Relaxed structures from a DFT study of a single Ru adatom on Ru(0001) with W in a quarter of its top layer

They can include metastable forms and reference structures, such as a clean host or a free molecule. Learned potentials proposed many of the starting structures, and made any amorphous part.

A clean slab (Ru60W4), relaxed in r2SCAN+rVV10 with the first 32 atoms held:
64
Lattice="10.7864 0 0 5.3932 9.3413 0 0 0 21.9" pbc="T T F"
Ru 0 0 2
Ru 2.697 0 2
Ru 5.393 0 2
Ru 8.09 0 2
Ru 1.348 2.335 2
Ru 4.045 2.335 2
Ru 6.742 2.335 2
Ru 9.438 2.335 2
Ru 2.697 4.671 2
Ru 5.393 4.671 2
Ru 8.09 4.671 2
Ru 10.786 4.671 2
Ru 4.045 7.006 2
Ru 6.742 7.006 2
Ru 9.438 7.006 2
Ru 12.135 7.006 2
Ru 2.697 1.557 4.127
Ru 5.393 1.557 4.127
Ru 8.09 1.557 4.127
Ru 10.786 1.557 4.127
Ru 4.045 3.892 4.127
Ru 6.742 3.892 4.127
Ru 9.438 3.892 4.127
Ru 12.135 3.892 4.127
Ru 5.393 6.228 4.127
Ru 8.09 6.228 4.127
Ru 10.786 6.228 4.127
Ru 13.483 6.228 4.127
Ru 6.742 8.563 4.127
Ru 9.438 8.563 4.127
Ru 12.135 8.563 4.127
Ru 14.831 8.563 4.127
Ru 0 0 6.293
Ru 2.697 0.009 6.266
Ru 5.393 0 6.293
Ru 8.09 0.009 6.266
Ru 1.356 2.331 6.266
Ru 4.037 2.331 6.266
Ru 6.749 2.331 6.266
Ru 9.43 2.331 6.266
Ru 2.697 4.671 6.293
Ru 5.393 4.68 6.266
Ru 8.09 4.671 6.293
Ru 10.786 4.68 6.266
Ru 4.053 7.002 6.266
Ru 6.734 7.002 6.266
Ru 9.446 7.002 6.266
Ru 12.127 7.002 6.266
Ru 5.393 1.547 8.345
Ru 10.786 1.547 8.345
W 2.697 1.557 8.341
W 8.09 1.557 8.341
Ru 4.036 3.897 8.345
Ru 6.75 3.897 8.345
Ru 9.429 3.897 8.345
Ru 12.144 3.897 8.345
W 5.393 6.228 8.341
Ru 8.09 6.217 8.345
W 10.786 6.228 8.341
Ru 13.483 6.217 8.345
Ru 6.733 8.568 8.345
Ru 9.447 8.568 8.345
Ru 12.126 8.568 8.345
Ru 14.84 8.568 8.345

A clean slab (Ru60W4), relaxed in PBEsol with the first 32 atoms held:
64
Lattice="10.7644 0 0 5.3822 9.3222 0 0 0 21.8553" pbc="T T F"
Ru 0 0 1.996
Ru 2.691 0 1.996
Ru 5.382 0 1.996
Ru 8.073 0 1.996
Ru 1.346 2.33 1.996
Ru 4.037 2.33 1.996
Ru 6.728 2.33 1.996
Ru 9.419 2.33 1.996
Ru 2.691 4.661 1.996
Ru 5.382 4.661 1.996
Ru 8.073 4.661 1.996
Ru 10.764 4.661 1.996
Ru 4.037 6.992 1.996
Ru 6.728 6.992 1.996
Ru 9.419 6.992 1.996
Ru 12.11 6.992 1.996
Ru 2.691 1.554 4.118
Ru 5.382 1.554 4.118
Ru 8.073 1.554 4.118
Ru 10.764 1.554 4.118
Ru 4.037 3.884 4.118
Ru 6.728 3.884 4.118
Ru 9.419 3.884 4.118
Ru 12.11 3.884 4.118
Ru 5.382 6.215 4.118
Ru 8.073 6.215 4.118
Ru 10.764 6.215 4.118
Ru 13.456 6.215 4.118
Ru 6.728 8.545 4.118
Ru 9.419 8.545 4.118
Ru 12.11 8.545 4.118
Ru 14.801 8.545 4.118
Ru 0 0 6.277
Ru 2.691 0.008 6.252
Ru 5.382 0 6.277
Ru 8.073 0.008 6.252
Ru 1.353 2.326 6.252
Ru 4.029 2.326 6.252
Ru 6.735 2.326 6.252
Ru 9.412 2.326 6.252
Ru 2.691 4.661 6.277
Ru 5.382 4.669 6.252
Ru 8.073 4.661 6.277
Ru 10.764 4.669 6.252
Ru 4.044 6.987 6.252
Ru 6.721 6.987 6.252
Ru 9.426 6.987 6.252
Ru 12.103 6.987 6.252
Ru 5.382 1.545 8.328
Ru 10.764 1.545 8.328
W 2.691 1.554 8.331
W 8.073 1.554 8.331
Ru 4.029 3.889 8.328
Ru 6.735 3.889 8.328
Ru 9.411 3.889 8.328
Ru 12.118 3.889 8.328
W 5.382 6.215 8.331
Ru 8.073 6.206 8.328
W 10.764 6.215 8.331
Ru 13.456 6.206 8.328
Ru 6.72 8.55 8.328
Ru 9.427 8.55 8.328
Ru 12.102 8.55 8.328
Ru 14.809 8.55 8.328

A clean slab (Ru60W4), relaxed in RPBE with the first 32 atoms held:
64
Lattice="10.9376 0 0 5.4688 9.4723 0 0 0 22.207" pbc="T T F"
Ru 0 0 2.028
Ru 2.734 0 2.028
Ru 5.469 0 2.028
Ru 8.203 0 2.028
Ru 1.367 2.368 2.028
Ru 4.102 2.368 2.028
Ru 6.836 2.368 2.028
Ru 9.57 2.368 2.028
Ru 2.734 4.736 2.028
Ru 5.469 4.736 2.028
Ru 8.203 4.736 2.028
Ru 10.938 4.736 2.028
Ru 4.102 7.104 2.028
Ru 6.836 7.104 2.028
Ru 9.57 7.104 2.028
Ru 12.305 7.104 2.028
Ru 2.734 1.579 4.184
Ru 5.469 1.579 4.184
Ru 8.203 1.579 4.184
Ru 10.938 1.579 4.184
Ru 4.102 3.947 4.184
Ru 6.836 3.947 4.184
Ru 9.57 3.947 4.184
Ru 12.305 3.947 4.184
Ru 5.469 6.315 4.184
Ru 8.203 6.315 4.184
Ru 10.938 6.315 4.184
Ru 13.672 6.315 4.184
Ru 6.836 8.683 4.184
Ru 9.57 8.683 4.184
Ru 12.305 8.683 4.184
Ru 15.039 8.683 4.184
Ru 0 0 6.379
Ru 2.734 0.009 6.354
Ru 5.469 0 6.379
Ru 8.203 0.009 6.354
Ru 1.375 2.364 6.354
Ru 4.094 2.364 6.354
Ru 6.844 2.364 6.354
Ru 9.562 2.364 6.354
Ru 2.734 4.736 6.379
Ru 5.469 4.745 6.354
Ru 8.203 4.736 6.379
Ru 10.938 4.745 6.354
Ru 4.109 7.1 6.354
Ru 6.828 7.1 6.354
Ru 9.578 7.1 6.354
Ru 12.297 7.1 6.354
W 2.734 1.579 8.443
W 8.203 1.579 8.443
W 5.469 6.315 8.443
W 10.938 6.315 8.443
Ru 5.469 1.568 8.459
Ru 10.938 1.568 8.459
Ru 4.092 3.952 8.459
Ru 6.845 3.952 8.459
Ru 9.561 3.952 8.459
Ru 12.314 3.952 8.459
Ru 8.203 6.304 8.459
Ru 13.672 6.304 8.459
Ru 6.827 8.688 8.459
Ru 9.58 8.688 8.459
Ru 12.296 8.688 8.459
Ru 15.048 8.688 8.459
